Relaxed point defects in Be2TeSe (I-42d)

Each is one defect in a periodic cell, named by the atoms that it adds and removes. Nearby atoms may have rearranged, and its site needn't be the most stable one. Unless it was free, the lattice is the bulk crystal's, which may come from another functional.

F in place of one Se atom (Be24FSe11Te12, charge +1), loosely relaxed in r2SCAN:
48
Lattice="2.7062 -8.1186 -5.4055 2.7062 8.1186 -5.4055 8.1186 -2.7062 5.4055" pbc="T T T"
Te 5.371 -2.736 -8.16
Se 8.086 0.014 -8.118
Be 6.52 -1.031 -6.874
Be 4.26 1.002 -6.878
Be 4.077 -4.233 -6.769
F 5.384 -0.019 -6.326
Se 5.417 -5.408 -5.407
Te 13.521 -2.707 -5.405
Te 7.982 -2.569 -5.415
Se 10.817 -0.005 -5.412
Te 2.828 2.563 -5.428
Te 8.108 2.675 -5.386
Se 5.397 5.397 -5.379
Be 4.224 -6.755 -4.081
Be 6.62 -4.059 -4.063
Be 11.993 -4.083 -4.087
Be 9.606 -1.348 -4.076
Be 4.196 4.036 -4.066
Be 3.895 -1.71 -3.673
Be 6.93 1.685 -3.627
Te 2.724 -5.41 -2.733
Te 8.118 -5.405 -2.693
Se 10.807 -2.73 -2.741
Te 2.708 0.011 -2.657
Se 10.823 2.685 -2.686
Te 8.087 5.421 -2.676
Se 5.422 -2.77 -2.621
Te 8.126 -0.047 -2.63
Se 5.386 2.761 -2.616
Be 9.476 -9.322 -1.356
Be 6.76 -6.942 -1.357
Be 4.017 -3.949 -1.289
Be 9.462 -3.889 -1.347
Be 1.329 -1.527 -1.31
Be 6.75 -1.523 -1.268
Be 4.076 1.494 -1.286
Be 9.531 1.46 -1.296
Be 6.725 3.99 -1.269
Te 10.828 -5.42 -0.018
Se 8.122 -2.727 0.039
Te 5.411 -0.011 0.029
Se 8.101 2.685 -0.003
Be 9.341 -1.359 1.345
Be 9.298 -6.783 1.354
Be 6.907 -4.056 1.399
Be 3.884 -1.353 1.372
Be 6.921 1.348 1.374
Se 8.134 -0.012 2.699

F in place of one Se atom (Be24FSe11Te12, charge -1), loosely relaxed in r2SCAN:
48
Lattice="2.7062 -8.1186 -5.4055 2.7062 8.1186 -5.4055 8.1186 -2.7062 5.4055" pbc="T T T"
Te 5.382 -2.787 -8.189
Be 6.546 -1.059 -6.944
Be 4.242 1.025 -6.95
Be 4.048 -4.165 -6.712
F 5.383 -0.028 -6.656
Te 13.517 -2.71 -5.398
Te 7.988 -2.569 -5.441
Te 2.875 -2.525 -5.353
Te 2.83 2.516 -5.424
Se 5.4 5.367 -5.364
Se 5.409 -5.352 -5.349
Te 7.959 2.53 -5.329
Be 4.213 -6.727 -4.066
Be 11.992 -4.094 -4.081
Be 9.583 -1.323 -4.066
Be 6.608 -3.971 -3.988
Be 4.222 3.948 -4.041
Be 4.635 -0.88 -3.816
Be 6.183 0.853 -3.821
Se 10.778 -2.735 -2.771
Se 5.413 -8.101 -2.747
Te 8.105 -5.376 -2.654
Te 2.724 -5.346 -2.749
Se 10.817 2.674 -2.67
Te 8.083 5.389 -2.659
Se 5.433 -2.688 -2.577
Te 8.139 -0.052 -2.604
Te 2.688 0.011 -2.579
Se 5.377 2.661 -2.61
Be 9.452 -9.313 -1.333
Be 6.724 -6.898 -1.325
Be 4.083 -3.943 -1.287
Be 9.498 -3.904 -1.301
Be 1.346 -1.532 -1.311
Be 9.521 1.414 -1.305
Be 6.692 3.918 -1.303
Be 6.817 -1.56 -1.244
Be 4.019 1.535 -1.25
Se 8.131 -8.068 0.011
Se 8.095 2.67 0.007
Se 8.111 -2.779 0.105
Te 5.423 -0.008 0.051
Be 9.395 -6.658 1.316
Be 6.821 -4.161 1.385
Be 3.903 -1.373 1.364
Be 9.35 -1.391 1.416
Be 6.899 1.357 1.413
Se 8.12 0.001 2.74

F in place of one Se atom (Be24FSe11Te12, atomic moments summing to 0.4 μB), loosely relaxed in r2SCAN:
48
Lattice="2.7062 -8.1186 -5.4055 2.7062 8.1186 -5.4055 8.1186 -2.7062 5.4055" pbc="T T T"
Te 5.375 -2.758 -8.166
Be 6.538 -1.046 -6.899
Be 4.248 1.02 -6.904
Be 4.064 -4.208 -6.743
F 5.386 -0.02 -6.467
Se 5.418 -5.387 -5.383
Te 13.517 -2.714 -5.403
Te 2.797 -2.631 -5.374
Te 7.985 -2.568 -5.417
Te 2.832 2.546 -5.417
Se 5.399 5.389 -5.37
Te 8.039 2.606 -5.343
Be 4.212 -6.739 -4.074
Be 11.992 -4.089 -4.079
Be 9.593 -1.336 -4.062
Be 6.618 -4.026 -4.025
Be 4.208 4.004 -4.05
Be 4.207 -1.382 -3.812
Be 6.615 1.356 -3.807
Se 5.393 -8.096 -2.73
Te 2.723 -5.376 -2.733
Te 8.115 -5.396 -2.664
Se 10.794 -2.734 -2.748
Se 10.812 2.675 -2.675
Te 8.096 5.406 -2.662
Se 5.42 -2.751 -2.598
Te 2.698 0.009 -2.615
Te 8.129 -0.039 -2.622
Se 5.387 2.726 -2.615
Be 9.467 -9.316 -1.339
Be 6.741 -6.925 -1.337
Be 4.043 -3.948 -1.283
Be 9.483 -3.896 -1.317
Be 1.337 -1.53 -1.315
Be 6.772 -1.534 -1.274
Be 9.519 1.433 -1.293
Be 4.06 1.51 -1.279
Be 6.709 3.962 -1.284
Se 8.119 -8.097 0.009
Te 5.415 -0.014 0.043
Se 8.096 2.683 0
Se 8.106 -2.747 0.062
Be 9.341 -6.726 1.343
Be 6.872 -4.103 1.396
Be 3.895 -1.364 1.377
Be 9.347 -1.38 1.376
Be 6.912 1.353 1.39
Se 8.128 -0.009 2.714

F in place of one Se atom (Be24FSe11Te12, charge +1), relaxed in HSE06:
48
Lattice="2.7062 -8.1186 -5.4055 2.7062 8.1186 -5.4055 8.1186 -2.7062 5.4055" pbc="T T T"
Te 5.372 -2.748 -8.169
Be 6.52 -1.033 -6.894
Be 4.261 1.004 -6.893
Be 4.075 -4.23 -6.767
F 5.384 -0.02 -6.349
Se 5.422 -5.406 -5.412
Te 13.514 -2.708 -5.397
Te 7.982 -2.567 -5.414
Se 10.813 -0.008 -5.413
Te 2.825 2.571 -5.428
Te 8.124 2.694 -5.383
Se 5.397 5.4 -5.383
Be 4.22 -6.75 -4.087
Be 6.625 -4.059 -4.062
Be 11.994 -4.09 -4.087
Be 9.605 -1.353 -4.076
Be 4.2 4.035 -4.07
Be 3.876 -1.729 -3.656
Be 6.948 1.702 -3.615
Se 5.385 -8.097 -2.723
Te 2.721 -5.406 -2.741
Te 8.115 -5.41 -2.693
Se 10.805 -2.739 -2.745
Se 10.822 2.685 -2.685
Te 8.104 5.418 -2.674
Se 5.424 -2.779 -2.61
Te 2.694 0.009 -2.643
Te 8.142 -0.046 -2.628
Se 5.388 2.768 -2.61
Be 9.479 -9.323 -1.352
Be 6.759 -6.936 -1.354
Be 4.012 -3.957 -1.286
Be 9.459 -3.895 -1.349
Be 1.32 -1.524 -1.304
Be 6.746 -1.507 -1.268
Be 4.08 1.488 -1.286
Be 9.531 1.462 -1.294
Be 6.727 4.002 -1.271
Te 10.809 -5.434 -0.015
Se 8.118 -2.721 0.029
Te 5.406 -0.009 0.049
Se 8.097 2.688 -0.008
Be 9.344 -1.361 1.342
Be 9.291 -6.787 1.356
Be 6.917 -4.052 1.398
Be 3.889 -1.364 1.38
Be 6.923 1.35 1.376
Se 8.136 -0.014 2.699

F in place of one Se atom (Be24FSe11Te12, atomic moments summing to 0.3 μB), loosely relaxed in HSE06:
48
Lattice="2.7062 -8.1186 -5.4055 2.7062 8.1186 -5.4055 8.1186 -2.7062 5.4055" pbc="T T T"
Te 5.381 -2.766 -8.177
Be 6.532 -1.046 -6.91
Be 4.248 1.02 -6.914
Be 4.065 -4.195 -6.737
F 5.383 -0.019 -6.48
Se 5.42 -5.382 -5.385
Te 13.51 -2.706 -5.387
Te 2.776 -2.637 -5.368
Te 7.983 -2.569 -5.418
Te 2.824 2.55 -5.42
Se 5.396 5.386 -5.381
Te 8.041 2.62 -5.335
Be 4.218 -6.738 -4.075
Be 11.991 -4.094 -4.078
Be 9.591 -1.339 -4.069
Be 4.211 3.997 -4.058
Be 6.622 -4.024 -4.021
Be 4.199 -1.397 -3.805
Be 6.63 1.362 -3.794
Se 10.792 -2.735 -2.752
Se 5.399 -8.099 -2.73
Te 2.723 -5.381 -2.744
Te 8.118 -5.4 -2.67
Se 10.821 2.678 -2.674
Te 8.097 5.406 -2.669
Se 5.428 -2.749 -2.588
Te 2.699 0.003 -2.613
Te 8.14 -0.045 -2.617
Se 5.388 2.728 -2.61
Be 9.468 -9.32 -1.341
Be 6.737 -6.912 -1.334
Be 4.041 -3.955 -1.287
Be 9.481 -3.9 -1.32
Be 1.33 -1.517 -1.308
Be 6.776 -1.527 -1.263
Be 9.521 1.437 -1.296
Be 4.056 1.509 -1.279
Be 6.711 3.968 -1.284
Se 8.114 -8.098 0
Te 5.407 -0.011 0.049
Se 8.093 2.681 0
Se 8.112 -2.746 0.064
Be 9.336 -6.734 1.344
Be 6.876 -4.103 1.4
Be 3.892 -1.371 1.374
Be 9.352 -1.378 1.38
Be 6.912 1.348 1.391
Se 8.134 -0.006 2.722

F in place of one Se atom (Be24FSe11Te12, charge -1), relaxed in HSE06:
48
Lattice="2.7062 -8.1186 -5.4055 2.7062 8.1186 -5.4055 8.1186 -2.7062 5.4055" pbc="T T T"
Te 5.388 -2.793 -8.195
Be 6.544 -1.054 -6.953
Be 4.245 1.029 -6.958
Be 4.039 -4.154 -6.71
F 5.387 -0.019 -6.655
Se 5.406 -5.349 -5.357
Te 13.508 -2.707 -5.384
Te 7.981 -2.564 -5.43
Te 2.826 2.524 -5.42
Se 5.4 5.368 -5.374
Te 2.856 -2.537 -5.335
Te 7.955 2.54 -5.305
Be 4.214 -6.724 -4.072
Be 11.991 -4.102 -4.078
Be 9.58 -1.322 -4.068
Be 6.611 -3.978 -3.988
Be 4.228 3.946 -4.046
Be 4.648 -0.88 -3.794
Be 6.181 0.85 -3.799
Te 2.727 -5.347 -2.755
Se 10.779 -2.733 -2.775
Se 5.415 -8.093 -2.748
Te 8.111 -5.384 -2.662
Se 10.822 2.668 -2.671
Te 8.09 5.388 -2.669
Se 5.44 -2.692 -2.574
Te 2.695 0.004 -2.577
Te 8.14 -0.049 -2.603
Se 5.383 2.667 -2.605
Be 9.458 -9.317 -1.34
Be 6.718 -6.88 -1.319
Be 4.087 -3.951 -1.286
Be 9.5 -3.913 -1.303
Be 1.337 -1.524 -1.307
Be 9.522 1.414 -1.304
Be 4.019 1.536 -1.253
Be 6.691 3.932 -1.3
Be 6.819 -1.554 -1.242
Se 8.122 -8.077 -0.004
Te 5.411 -0.012 0.047
Se 8.091 2.671 0.003
Se 8.114 -2.777 0.099
Be 9.386 -6.674 1.31
Be 6.83 -4.164 1.382
Be 3.9 -1.377 1.365
Be 9.356 -1.396 1.413
Be 6.896 1.35 1.403
Se 8.127 0.004 2.733

Br in place of one Se atom (Be24BrSe11Te12, charge +1), loosely relaxed in r2SCAN:
48
Lattice="2.7062 -8.1186 -5.4055 2.7062 8.1186 -5.4055 8.1186 -2.7062 5.4055" pbc="T T T"
Te 5.401 -2.709 -8.12
Be 6.877 -1.303 -6.877
Be 3.943 1.308 -6.896
Be 4.064 -4.231 -6.762
Se 5.412 -5.412 -5.407
Te 8.12 -2.72 -5.405
Br 5.414 -0.001 -5.408
Be 4.21 -6.773 -4.076
Be 6.61 -4.072 -4.054
Be 12.032 -4.051 -4.078
Be 9.62 -1.341 -4.077
Be 4.216 4.066 -4.07
Be 4.095 -1.477 -3.928
Be 6.72 1.466 -3.932
Se 5.423 -8.111 -2.722
Te 2.722 -5.406 -2.719
Te 8.123 -5.408 -2.706
Se 5.414 -2.724 -2.687
Se 10.802 -2.719 -2.724
Te 2.707 0.006 -2.688
Te 8.129 -0.008 -2.691
Se 5.401 2.724 -2.693
Be 9.473 -9.314 -1.35
Be 6.78 -6.921 -1.357
Be 6.788 3.913 -1.352
Be 4.047 -3.909 -1.329
Be 9.452 -3.898 -1.344
Be 1.348 -1.517 -1.348
Be 6.767 -1.508 -1.337
Be 4.064 1.505 -1.335
Be 9.471 1.53 -1.349
Se 8.117 -8.113 -0.003
Te 5.419 -5.417 -0.013
Te 10.825 -5.418 -0.024
Se 2.707 -2.703 0.001
Se 8.116 -2.705 0.007
Te 5.418 -0.003 -0.014
Te 10.818 0 -0.008
Se 8.113 2.707 0.003
Be 9.312 -6.76 1.345
Be 3.926 -1.355 1.34
Be 6.917 -4.054 1.359
Be 9.315 -1.357 1.353
Be 6.917 1.347 1.352
Se 8.118 -5.414 2.695
Te 5.418 -2.697 2.702
Se 8.119 -0.006 2.698
Te 8.124 -2.708 5.39

Br in place of one Se atom (Be24BrSe11Te12, charge -1), loosely relaxed in r2SCAN:
48
Lattice="2.7062 -8.1186 -5.4055 2.7062 8.1186 -5.4055 8.1186 -2.7062 5.4055" pbc="T T T"
Te 5.381 -2.705 -8.08
Be 6.833 -1.23 -6.84
Be 4.008 1.284 -6.844
Be 4.052 -4.208 -6.716
Br 5.471 0.065 -5.483
Se 5.41 -5.411 -5.378
Te 8.112 -2.71 -5.415
Se 10.77 -0.056 -5.433
Te 2.716 2.73 -5.403
Se 5.393 5.416 -5.248
Be 4.156 -6.802 -4.077
Be 12.045 -4.005 -4.063
Be 6.622 -4.075 -4.045
Be 9.604 -1.359 -4.048
Be 6.752 1.465 -3.977
Be 4.207 4.061 -3.997
Be 3.544 -1.987 -3.297
Se 5.422 -8.101 -2.711
Te 2.675 -5.423 -2.746
Te 8.126 -5.413 -2.682
Se 5.515 -2.742 -2.677
Se 10.799 -2.709 -2.683
Te 8.125 -0.003 -2.673
Te 2.701 0.154 -2.705
Se 5.428 2.713 -2.667
Be 1.957 -1.998 -1.839
Be 3.59 -3.438 -1.74
Be 9.506 1.544 -1.355
Be 9.478 -9.345 -1.3
Be 6.745 -6.915 -1.303
Be 9.461 -3.895 -1.315
Be 6.777 -1.517 -1.321
Be 4.075 1.521 -1.311
Be 6.803 3.924 -1.349
Te 5.426 -5.409 -0.015
Te 10.785 -5.434 0.009
Se 8.119 -2.704 0.034
Te 5.418 -0.01 0.009
Se 8.126 2.713 0.016
Te 10.806 5.402 -0.014
Be 9.253 -6.842 1.28
Be 6.922 -4.115 1.351
Be 3.93 -1.357 1.393
Be 9.296 -1.309 1.352
Be 6.917 1.361 1.372
Se 8.151 -5.457 2.664
Te 5.453 -2.717 2.707
Se 8.109 0.02 2.722

Br in place of one Se atom (Be24BrSe11Te12, atomic moments summing to 0.4 μB), loosely relaxed in r2SCAN:
48
Lattice="2.7062 -8.1186 -5.4055 2.7062 8.1186 -5.4055 8.1186 -2.7062 5.4055" pbc="T T T"
Te 5.395 -2.71 -8.109
Be 6.839 -1.245 -6.857
Be 4.009 1.279 -6.868
Be 4.061 -4.216 -6.739
Br 5.46 0.068 -5.491
Se 5.418 -5.413 -5.4
Te 8.126 -2.71 -5.432
Se 10.795 -0.016 -5.427
Se 5.389 5.43 -5.366
Be 4.192 -6.784 -4.083
Be 6.649 -4.082 -4.068
Be 12.021 -4.05 -4.059
Be 9.61 -1.345 -4.071
Be 6.706 1.443 -3.997
Be 4.211 4.068 -4.044
Be 3.632 -1.999 -3.355
Se 5.42 -8.107 -2.73
Te 2.708 -5.411 -2.742
Te 8.144 -5.408 -2.695
Se 5.523 -2.772 -2.661
Se 10.802 -2.71 -2.714
Te 2.695 0.047 -2.675
Te 8.124 0.005 -2.694
Se 5.407 2.706 -2.703
Be 6.76 -6.907 -1.351
Be 3.967 -3.802 -1.433
Be 1.388 -1.532 -1.386
Be 9.485 1.531 -1.361
Be 6.785 3.902 -1.363
Be 9.477 -9.323 -1.341
Be 9.479 -3.894 -1.327
Be 6.801 -1.51 -1.33
Be 4.07 1.507 -1.333
Te 5.394 -5.388 -0.037
Te 10.808 -5.434 0.002
Se 8.133 -2.708 0.021
Te 5.431 -0.007 -0.019
Te 10.827 -0.005 -0.013
Se 8.118 2.7 0.004
Te 10.817 5.38 -0.016
Be 9.294 -6.782 1.322
Be 6.903 -4.067 1.348
Be 3.92 -1.352 1.352
Be 9.323 -1.345 1.355
Be 6.92 1.344 1.361
Se 8.112 -5.411 2.677
Te 5.419 -2.702 2.708
Se 8.126 0.002 2.706

Br in place of one Se atom (Be24BrSe11Te12, charge -2, atomic moments summing to 0.3 μB), loosely relaxed in r2SCAN:
48
Lattice="2.7062 -8.1186 -5.4055 2.7062 8.1186 -5.4055 8.1186 -2.7062 5.4055" pbc="T T T"
Te 5.371 2.694 -8.155
Te 5.385 -2.694 -8.09
Be 6.85 -1.24 -6.829
Be 3.999 1.281 -6.835
Be 4.074 -4.211 -6.728
Br 5.48 0.081 -5.502
Se 5.406 -5.411 -5.373
Te 8.108 -2.717 -5.427
Se 10.758 -0.055 -5.436
Te 2.717 2.725 -5.413
Se 5.378 5.404 -5.248
Be 4.165 -6.804 -4.059
Be 12.037 -3.993 -4.057
Be 6.619 -4.071 -4.043
Be 9.586 -1.379 -4.047
Be 4.187 4.042 -3.983
Be 6.806 1.503 -3.923
Be 3.54 -2 -3.301
Se 5.426 -8.107 -2.716
Te 8.121 -5.418 -2.692
Se 5.515 -2.733 -2.683
Se 10.79 -2.708 -2.69
Te 8.136 -0.007 -2.674
Te 2.715 0.147 -2.707
Se 5.432 2.716 -2.665
Be 1.96 -2.018 -1.848
Be 3.59 -3.448 -1.74
Be 9.481 1.553 -1.359
Be 9.478 -9.348 -1.297
Be 6.725 -6.903 -1.307
Be 9.456 -3.888 -1.324
Be 6.795 -1.518 -1.324
Be 4.062 1.545 -1.317
Be 6.815 3.905 -1.348
Te 5.435 -5.395 -0.01
Te 10.789 -5.445 -0.005
Se 8.129 -2.698 0.029
Te 5.41 -0.006 0.006
Se 8.127 2.714 0.016
Te 10.805 5.405 -0.01
Be 9.249 -6.842 1.283
Be 6.924 -4.1 1.36
Be 3.916 -1.363 1.391
Be 9.307 -1.311 1.357
Be 6.927 1.362 1.374
Se 8.146 -5.457 2.665
Te 5.444 -2.717 2.712
Se 8.109 0.016 2.723

Br in place of one Se atom (Be24BrSe11Te12, charge +1), relaxed in HSE06:
48
Lattice="2.7062 -8.1186 -5.4055 2.7062 8.1186 -5.4055 8.1186 -2.7062 5.4055" pbc="T T T"
Te 5.4 -2.718 -8.129
Be 6.88 -1.31 -6.887
Be 3.938 1.314 -6.891
Be 4.065 -4.225 -6.756
Se 5.413 -5.421 -5.413
Te 8.12 -2.712 -5.398
Br 5.415 -0.003 -5.416
Be 4.205 -6.774 -4.074
Be 6.612 -4.077 -4.058
Be 12.033 -4.053 -4.076
Be 9.62 -1.335 -4.077
Be 4.223 4.066 -4.07
Be 4.095 -1.474 -3.927
Be 6.723 1.466 -3.93
Se 5.43 -8.11 -2.724
Te 2.716 -5.404 -2.721
Te 8.123 -5.412 -2.706
Se 5.417 -2.729 -2.69
Se 10.801 -2.715 -2.727
Te 2.696 0.01 -2.691
Te 8.129 -0.009 -2.69
Se 5.406 2.724 -2.69
Be 9.477 -9.321 -1.359
Be 6.779 -6.916 -1.351
Be 4.049 -3.916 -1.331
Be 9.455 -3.904 -1.346
Be 1.343 -1.509 -1.346
Be 6.759 -1.498 -1.335
Be 4.07 1.495 -1.336
Be 9.475 1.521 -1.349
Be 6.785 3.921 -1.346
Se 8.122 -8.118 -0.012
Te 5.422 -5.41 -0.003
Te 10.816 -5.422 -0.015
Se 2.706 -2.705 -0.008
Se 8.113 -2.705 -0.004
Te 5.419 0.001 0.006
Te 10.817 0.008 0.006
Se 8.119 2.709 -0.004
Be 9.307 -6.763 1.345
Be 3.926 -1.362 1.34
Be 9.311 -1.357 1.347
Be 6.922 -4.051 1.359
Be 6.922 1.354 1.352
Se 8.119 -5.414 2.697
Te 5.418 -2.705 2.699
Se 8.123 0 2.698
Te 8.117 -2.706 5.397

Br in place of one Se atom (Be24BrSe11Te12, atomic moments summing to 0.4 μB), relaxed in HSE06:
48
Lattice="2.7062 -8.1186 -5.4055 2.7062 8.1186 -5.4055 8.1186 -2.7062 5.4055" pbc="T T T"
Te 5.392 -2.711 -8.108
Be 6.85 -1.247 -6.867
Be 4.013 1.295 -6.87
Be 4.061 -4.214 -6.736
Br 5.473 0.073 -5.514
Se 5.42 -5.421 -5.406
Te 8.115 -2.707 -5.418
Se 10.797 -0.022 -5.429
Te 2.715 2.716 -5.408
Se 5.393 5.423 -5.376
Be 4.193 -6.782 -4.079
Be 6.645 -4.089 -4.064
Be 12.019 -4.057 -4.06
Be 9.612 -1.349 -4.071
Be 6.71 1.446 -3.999
Be 4.219 4.075 -4.038
Be 3.624 -2 -3.347
Te 2.701 -5.399 -2.764
Se 5.434 -8.103 -2.735
Te 8.14 -5.416 -2.696
Se 5.522 -2.772 -2.659
Se 10.812 -2.707 -2.711
Te 2.682 0.047 -2.661
Te 8.12 -0.004 -2.703
Se 5.415 2.708 -2.699
Be 3.961 -3.809 -1.444
Be 1.38 -1.526 -1.375
Be 9.482 1.52 -1.366
Be 6.783 3.919 -1.36
Be 9.473 -9.329 -1.35
Be 6.76 -6.903 -1.342
Be 9.48 -3.902 -1.332
Be 6.792 -1.501 -1.324
Be 4.079 1.498 -1.33
Te 5.4 -5.381 -0.029
Te 10.8 -5.442 0.009
Se 8.134 -2.71 0.011
Te 5.424 -0.009 0.007
Se 8.116 2.699 -0.007
Te 10.805 5.396 -0.002
Be 9.284 -6.779 1.32
Be 6.91 -4.068 1.346
Be 9.326 -1.347 1.347
Be 3.918 -1.365 1.353
Be 6.924 1.346 1.362
Se 8.112 -5.411 2.683
Te 5.425 -2.708 2.695
Se 8.131 -0.002 2.705

Br in place of one Se atom (Be24BrSe11Te12, charge -1), relaxed in HSE06:
48
Lattice="2.7062 -8.1186 -5.4055 2.7062 8.1186 -5.4055 8.1186 -2.7062 5.4055" pbc="T T T"
Te 5.379 -2.701 -8.083
Be 6.844 -1.234 -6.846
Be 4.008 1.296 -6.848
Be 4.047 -4.203 -6.717
Br 5.48 0.073 -5.504
Se 5.407 -5.412 -5.386
Te 8.11 -2.711 -5.402
Se 10.769 -0.057 -5.442
Te 2.711 2.73 -5.393
Se 5.391 5.416 -5.251
Be 4.155 -6.802 -4.079
Be 12.047 -4 -4.068
Be 6.618 -4.08 -4.045
Be 9.605 -1.357 -4.048
Be 6.76 1.466 -3.975
Be 4.204 4.062 -3.998
Be 3.542 -1.989 -3.294
Te 2.676 -5.413 -2.764
Se 5.432 -8.098 -2.715
Te 8.122 -5.414 -2.683
Se 5.513 -2.748 -2.671
Se 10.8 -2.709 -2.681
Te 8.127 -0.007 -2.667
Te 2.69 0.149 -2.691
Se 5.431 2.715 -2.668
Be 1.962 -2.008 -1.846
Be 3.585 -3.441 -1.744
Be 9.512 1.54 -1.357
Be 9.486 -9.355 -1.292
Be 6.74 -6.905 -1.295
Be 9.465 -3.905 -1.314
Be 6.771 -1.513 -1.315
Be 4.079 1.515 -1.313
Be 6.8 3.931 -1.346
Te 5.419 -5.39 -0.013
Te 10.775 -5.447 0.024
Se 8.121 -2.708 0.027
Te 5.415 -0.007 0.021
Se 8.129 2.714 0.009
Te 10.823 5.388 -0.018
Be 9.244 -6.844 1.283
Be 6.92 -4.109 1.351
Be 3.932 -1.36 1.391
Be 9.295 -1.316 1.354
Be 6.919 1.365 1.372
Se 8.152 -5.449 2.662
Te 5.453 -2.713 2.713
Se 8.106 0.016 2.722

Br in place of one Se atom (Be24BrSe11Te12, charge -2, atomic moments summing to 0.3 μB), loosely relaxed in HSE06:
48
Lattice="2.7062 -8.1186 -5.4055 2.7062 8.1186 -5.4055 8.1186 -2.7062 5.4055" pbc="T T T"
Te 5.381 -2.702 -8.093
Be 6.85 -1.243 -6.839
Be 4.003 1.288 -6.839
Be 4.064 -4.205 -6.724
Br 5.487 0.086 -5.522
Se 5.404 -5.411 -5.381
Te 8.105 -2.719 -5.42
Se 10.758 -0.058 -5.442
Te 2.711 2.725 -5.408
Se 5.382 5.408 -5.249
Be 4.162 -6.803 -4.063
Be 12.042 -3.991 -4.061
Be 6.618 -4.078 -4.041
Be 9.584 -1.378 -4.047
Be 4.188 4.041 -3.989
Be 6.826 1.519 -3.905
Be 3.536 -1.999 -3.297
Te 2.666 -5.415 -2.764
Se 5.429 -8.103 -2.719
Te 8.123 -5.416 -2.687
Se 5.511 -2.743 -2.677
Se 10.791 -2.709 -2.689
Te 8.137 -0.013 -2.662
Te 2.701 0.145 -2.695
Se 5.432 2.721 -2.658
Be 1.962 -2.023 -1.852
Be 3.581 -3.448 -1.743
Be 9.481 1.554 -1.363
Be 9.483 -9.355 -1.292
Be 6.724 -6.897 -1.303
Be 9.457 -3.892 -1.323
Be 6.791 -1.521 -1.32
Be 4.064 1.537 -1.316
Be 6.822 3.91 -1.349
Te 5.43 -5.382 -0.015
Te 10.776 -5.446 0.009
Se 8.127 -2.704 0.029
Te 5.415 -0.008 0.012
Se 8.127 2.712 0.017
Te 10.819 5.394 -0.017
Be 9.245 -6.842 1.283
Be 6.92 -4.103 1.359
Be 3.922 -1.36 1.391
Be 9.304 -1.315 1.356
Be 6.924 1.364 1.376
Se 8.149 -5.454 2.661
Te 5.448 -2.712 2.71
Se 8.108 0.015 2.722

One Be vacancy (Be31Se16Te16, net moment 1.4 μB), relaxed in r2SCAN:
63
Lattice="-10.8248 0 0 0 -10.8248 0 16.2371 16.2371 10.8111" pbc="T T T"
Se -8.121 -2.688 0.021
Se -2.701 -2.7 0.001
Te -5.433 0.01 0.008
Te -0.033 0.078 0.065
Be -6.945 -6.794 1.302
Be -1.508 -6.774 1.339
Be -3.901 -4.057 1.352
Be 1.493 -4.057 1.352
Be -6.945 -1.321 1.401
Be -1.508 -1.34 1.364
Be -3.928 1.355 1.352
Te -0.034 2.633 2.637
Se -2.701 -5.414 2.702
Se 2.704 -5.426 2.682
Te -5.407 -2.716 2.708
Te 0.004 -2.701 2.712
Se -2.73 -0.011 2.712
Te -5.433 2.7 2.695
Se 2.706 -0.036 2.756
Be 4.056 -4.227 4.043
Be -1.349 1.164 4.037
Be 4.04 1.152 4.041
Be -4.068 4.199 4.034
Be 1.365 4.161 4.002
Be -1.346 -4.213 4.05
Be -4.069 -1.213 4.069
Be 1.398 -1.208 4.057
Se 0.011 -0.006 5.407
Se 5.426 0.004 5.425
Te -2.686 2.716 5.385
Te 2.71 2.698 5.397
Se 0.011 5.385 5.386
Se 5.417 5.404 5.401
Te 2.721 8.088 5.422
Te 8.125 8.112 5.411
Be 1.2 1.361 6.755
Be 6.624 1.367 6.76
Be 4.211 4.059 6.758
Be 9.624 4.063 6.756
Be 1.211 6.756 6.754
Be 6.612 6.762 6.759
Be 4.217 9.47 6.757
Be 9.63 9.478 6.757
Se 5.423 2.737 8.129
Se 10.83 2.719 8.113
Te 2.726 5.407 8.129
Te 8.122 5.426 8.117
Se 5.423 8.129 8.108
Se 10.838 8.119 8.089
Te 2.713 10.835 8.103
Te 8.133 10.86 8.093
Be 12.168 9.336 9.445
Be 12.169 3.924 9.48
Be 6.777 3.962 9.513
Be 4.064 6.958 9.477
Be 9.452 6.971 9.474
Be 6.81 9.331 9.457
Be 4.067 12.336 9.464
Be 9.468 12.35 9.471
Se 13.507 8.134 10.802
Se 8.119 8.159 10.759
Te 5.416 10.824 10.802
Te 10.83 10.839 10.806
